Relaxed crystal structures

MgMn3CrO8 (Cm), relaxed in r2SCAN+U:
{"group": "Cm", "cell": {"a": 10.148, "b": 5.749, "c": 5.813, "beta": 123.03}, "sites": [["Mg", "2a", 0, 0, 0], ["Mn", "2a", 0.3843, 0, 0.1289], ["Mn", "4b", 0.1314, 0.2557, 0.6226], ["Cr", "2a", 0.3836, 0, 0.6218], ["O", "2a", 0.1268, 0, 0.838], ["O", "2a", 0.1464, 0, 0.4117], ["O", "2a", 0.6156, 0, 0.8245], ["O", "2a", 0.6452, 0, 0.4271], ["O", "4b", 0.3618, 0.2271, 0.8609], ["O", "4b", 0.4125, 0.2239, 0.3963]]}

MnCrO4 (Imma), relaxed in r2SCAN+U:
{"group": "Imma", "cell": {"a": 5.746, "b": 5.738, "c": 8.154}, "sites": [["Mn", "4a", 0, 0, 0], ["Cr", "4d", 0.25, 0.25, 0.75], ["O", "8h", 0, 0.9692, 0.2328], ["O", "8i", 0.218, 0.25, 0.9848]]}

MnCrO5 (C2/c), relaxed in r2SCAN+U:
{"group": "C2/c", "cell": {"a": 6.614, "b": 8.403, "c": 6.849, "beta": 112.8}, "sites": [["Mn", "4b", 0, 0.5, 0], ["Cr", "4e", 0, 0.1713, 0.25], ["O", "8f", 0.1978, 0.0601, 0.417], ["O", "8f", 0.098, 0.2892, 0.1174], ["O", "4e", 0, 0.5703, 0.25]]}

Mn3CrO8 (P1), relaxed in r2SCAN+U:
{"group": "P1", "cell": {"a": 2.88, "b": 4.546, "c": 9.246, "alpha": 89.23, "beta": 89.53, "gamma": 89.88}, "sites": [["Mn", "1a", 0, 0, 0], ["Mn", "1a", 0.0136, 0.4596, 0.5014], ["Mn", "1a", 0.5059, 0.508, 0.7706], ["Cr", "1a", 0.4848, 0.9651, 0.2724], ["O", "1a", 0.0043, 0.2975, 0.8526], ["O", "1a", 0.0081, 0.6963, 0.6696], ["O", "1a", 0.011, 0.1746, 0.3545], ["O", "1a", 0.4967, 0.1874, 0.0958], ["O", "1a", 0.5026, 0.7938, 0.9153], ["O", "1a", 0.5108, 0.2713, 0.6], ["O", "1a", 0.5136, 0.6674, 0.414], ["O", "1a", 0.9902, 0.7727, 0.1717]]}

Mg2Mn2CrO8 (Cm), relaxed in r2SCAN+U:
{"group": "Cm", "cell": {"a": 10.059, "b": 5.74, "c": 5.874, "beta": 124.18}, "sites": [["Mg", "2a", 0, 0, 0], ["Mg", "2a", 0.3797, 0, 0.1343], ["Mn", "4b", 0.1298, 0.2545, 0.6358], ["Cr", "2a", 0.383, 0, 0.6263], ["O", "2a", 0.137, 0, 0.8613], ["O", "2a", 0.1391, 0, 0.4191], ["O", "2a", 0.6197, 0, 0.8416], ["O", "2a", 0.6232, 0, 0.4215], ["O", "4b", 0.3609, 0.2276, 0.8536], ["O", "4b", 0.4045, 0.2268, 0.4339]]}

Mg2Mn2CrO8 (C2/m), relaxed in r2SCAN+U:
{"group": "C2/m", "cell": {"a": 10.083, "b": 5.732, "c": 5.77, "beta": 123.94}, "sites": [["Mg", "4i", 0.615, 0, 0.8578], ["Mn", "4f", 0.25, 0.25, 0.5], ["Cr", "2c", 0, 0, 0.5], ["O", "4i", 0.746, 0, 0.7082], ["O", "4i", 0.7575, 0, 0.2781], ["O", "8j", 0.9743, 0.2315, 0.7008]]}

Mg2Mn3O8 (R-3m), relaxed in r2SCAN+U:
{"group": "R-3m", "cell": {"a": 5.776, "c": 14.662}, "sites": [["Mg", "3a", 0, 0, 0], ["Mg", "3b", 0, 0, 0.5], ["Mn", "9d", 0.5, 0, 0.5], ["O", "6c", 0, 0, 0.233], ["O", "18h", 0.1541, 0.8459, 0.0975]]}

Mg2Mn2CrO8 (C2/m), relaxed in r2SCAN+U:
{"group": "C2/m", "cell": {"a": 10.061, "b": 5.777, "c": 5.94, "beta": 124.69}, "sites": [["Mg", "2a", 0, 0, 0], ["Mg", "2d", 0, 0.5, 0.5], ["Mn", "4f", 0.25, 0.25, 0.5], ["Cr", "2c", 0, 0, 0.5], ["O", "4i", 0.7494, 0, 0.7092], ["O", "4i", 0.7618, 0, 0.2989], ["O", "8j", 0.9796, 0.2296, 0.7051]]}

Mn3CrO8 (P1), relaxed in r2SCAN+U:
{"group": "P1", "cell": {"a": 2.878, "b": 6.998, "c": 7.064, "alpha": 86.87, "beta": 78.39, "gamma": 78.76}, "sites": [["Mn", "1a", 0, 0, 0], ["Mn", "1a", 0.1905, 0.3003, 0.3312], ["Mn", "1a", 0.4981, 0.3338, 0.6896], ["Cr", "1a", 0.6566, 0.6333, 0.0225], ["O", "1a", 0.001, 0.2023, 0.8079], ["O", "1a", 0.0042, 0.4587, 0.5548], ["O", "1a", 0.0304, 0.7687, 0.1487], ["O", "1a", 0.3054, 0.5251, 0.8841], ["O", "1a", 0.3788, 0.1161, 0.1338], ["O", "1a", 0.6217, 0.8729, 0.8756], ["O", "1a", 0.6815, 0.4396, 0.2155], ["O", "1a", 0.6835, 0.1756, 0.4645]]}

MgMn2Cr2O8 (Imm2), relaxed in r2SCAN+U:
{"group": "Imm2", "cell": {"a": 5.879, "b": 5.787, "c": 8.26}, "sites": [["Mg", "2a", 0, 0, 0.374], ["Mn", "4d", 0, 0.2449, 0.9993], ["Cr", "4c", 0.2474, 0, 0.7541], ["O", "4d", 0, 0.2708, 0.235], ["O", "4d", 0, 0.225, 0.7752], ["O", "4c", 0.213, 0, 0.9924], ["O", "4c", 0.2786, 0, 0.5109]]}

LiMg2Mn2CrO8 (Cm), relaxed in r2SCAN+U:
{"group": "Cm", "cell": {"a": 10.136, "b": 5.795, "c": 5.879, "beta": 124.98}, "sites": [["Li", "2a", 0.757, 0, 0.255], ["Mg", "2a", -0.0168, 0, -0.0373], ["Mg", "2a", 0.3667, 0, 0.1027], ["Mn", "4b", 0.115, 0.2529, 0.6001], ["Cr", "2a", 0.3677, 0, 0.6007], ["O", "2a", 0.1203, 0, 0.8236], ["O", "2a", 0.1241, 0, 0.3859], ["O", "2a", 0.6087, 0, 0.8125], ["O", "2a", 0.6147, 0, 0.3863], ["O", "4b", 0.3456, 0.2314, 0.8247], ["O", "4b", 0.3906, 0.2329, 0.3834]]}
